Relaxed crystal structures

Cu3V2O8 (P-1), relaxed in r2SCAN+U:
{"group": "P-1", "cell": {"a": 5.073, "b": 5.444, "c": 6.494, "alpha": 68.99, "beta": 87.32, "gamma": 68.78}, "sites": [["Cu", "1a", 0, 0, 0], ["Cu", "2i", 0.2642, 0.1826, 0.3326], ["V", "2i", 0.3652, 0.3418, 0.7849], ["O", "2i", 0.8624, 0.3314, 0.3519], ["O", "2i", 0.3125, 0.6466, 0.1656], ["O", "2i", 0.224, 0.1994, 0.0341], ["O", "2i", 0.377, 0.1356, 0.6261]]}

CuVO3 (Cmcm), relaxed in r2SCAN+U:
{"group": "Cmcm", "cell": {"a": 5.278, "b": 9.888, "c": 5.25}, "sites": [["Cu", "4c", 0, 0.0505, 0.25], ["V", "4c", 0, 0.4227, 0.25], ["O", "4c", 0, 0.259, 0.25], ["O", "8e", 0.262, 0, 0]]}

AgVO3 (R-3), relaxed in r2SCAN+U:
{"group": "R-3", "cell": {"a": 5.027, "c": 16.288}, "sites": [["Ag", "6c", 0, 0, 0.3546], ["V", "6c", 0, 0, 0.1476], ["O", "18f", 0.3301, 0.0528, 0.2324]]}

CoVO3 (C2/m), relaxed in r2SCAN+U:
{"group": "C2/m", "cell": {"a": 10.464, "b": 3.677, "c": 6.867, "beta": 98.59}, "sites": [["Co", "4i", 0.8727, 0, 0.5838], ["V", "4i", 0.2125, 0, 0.8275], ["O", "4i", 0.0616, 0, 0.6999], ["O", "4i", 0.2323, 0, 0.1133], ["O", "4i", 0.315, 0, 0.6271]]}

MgVO3 (C2/m), relaxed in r2SCAN+U:
{"group": "C2/m", "cell": {"a": 10.222, "b": 3.806, "c": 6.661, "beta": 96.6}, "sites": [["Mg", "4i", 0.8644, 0, 0.6009], ["V", "4i", 0.2086, 0, 0.8294], ["O", "4i", 0.0583, 0, 0.7001], ["O", "4i", 0.2398, 0, 0.1226], ["O", "4i", 0.3155, 0, 0.6263]]}

CuVO3 (C2/m), relaxed in r2SCAN+U:
{"group": "C2/m", "cell": {"a": 10.17, "b": 3.602, "c": 7.71, "beta": 105.22}, "sites": [["Cu", "4i", 0.8613, 0, 0.5937], ["V", "4i", 0.1855, 0, 0.8368], ["O", "4i", 0.0181, 0, 0.776], ["O", "4i", 0.2687, 0, 0.0999], ["O", "4i", 0.2474, 0, 0.6483]]}
